Relaxed structures: P42/mnm CoF2(100) on F-43m GaAs(110)

3 cells of CoF2(100) on 2 of GaAs(110), with [01-1] along [001]; the film is strained by +2.6% and −0.4% in the plane and −1.5% along its normal. The learned potential PET-MAD placed the film on the substrate, for up to three pairs of terminations. DFT then relaxed up to 6 Å on each side of the interface, with the rest of the substrate held and the rest of the film rigid, and the same atoms of each slab alone.

The strained slab of P42/mnm CoF2(100) alone (24 Co and 48 F atoms), relaxed in r2SCAN+rVV10:
72
Lattice="0 5.6497 0 -7.9899 0 0 0 0 32" pbc="T T F"
F -1.992 1.443 6.986
F -7.318 3.326 6.985
F -4.654 5.211 6.986
Co -2.991 0.032 7.925
Co -0.328 1.915 7.924
Co -5.655 3.798 7.924
F -1.069 0.131 8.816
F -6.395 2.014 8.815
F -3.732 3.897 8.816
F -3.762 1.113 9.403
F -1.099 2.996 9.403
F -6.424 4.879 9.403
Co -5.629 0.928 10.282
Co -2.966 2.811 10.282
Co -0.302 4.694 10.282
F -7.485 0.727 11.169
F -4.822 2.612 11.167
F -2.158 4.494 11.168
F -2.157 1.666 11.689
F -7.484 3.55 11.689
F -4.82 5.432 11.688
Co -0.307 1.873 12.579
Co -5.633 3.757 12.579
Co -2.97 5.64 12.579
F -1.119 0.196 13.477
F -6.446 2.079 13.477
F -3.782 3.962 13.477
F -3.783 1.137 13.963
F -1.12 3.02 13.963
F -6.446 4.904 13.963
Co -5.634 0.931 14.861
Co -2.971 2.814 14.861
Co -0.307 4.698 14.861
F -7.483 0.725 15.759
F -4.82 2.608 15.759
F -2.157 4.492 15.759
F -2.156 1.666 16.243
F -7.483 3.549 16.243
F -4.819 5.433 16.243
Co -0.307 1.873 17.143
Co -5.633 3.757 17.143
Co -2.97 5.64 17.143
F -1.119 0.196 18.04
F -6.446 2.079 18.04
F -3.782 3.962 18.04
F -3.783 1.137 18.526
F -1.12 3.02 18.526
F -6.446 4.904 18.526
Co -5.634 0.931 19.424
Co -2.971 2.814 19.424
Co -0.307 4.698 19.424
F -7.49 0.731 20.323
F -4.827 2.615 20.323
F -2.164 4.498 20.323
F -2.165 1.674 20.833
F -7.491 3.557 20.833
F -4.828 5.44 20.833
Co -0.306 1.872 21.73
Co -5.633 3.756 21.73
Co -2.97 5.639 21.73
F -1.095 0.165 22.609
F -6.422 2.048 22.609
F -3.759 3.931 22.609
F -3.727 1.058 23.2
F -1.064 2.941 23.2
F -6.391 4.825 23.2
Co -5.661 0.977 24.085
Co -2.998 2.86 24.085
Co -0.334 4.744 24.085
F -7.313 0.491 25.017
F -4.65 2.374 25.017
F -1.987 4.257 25.017
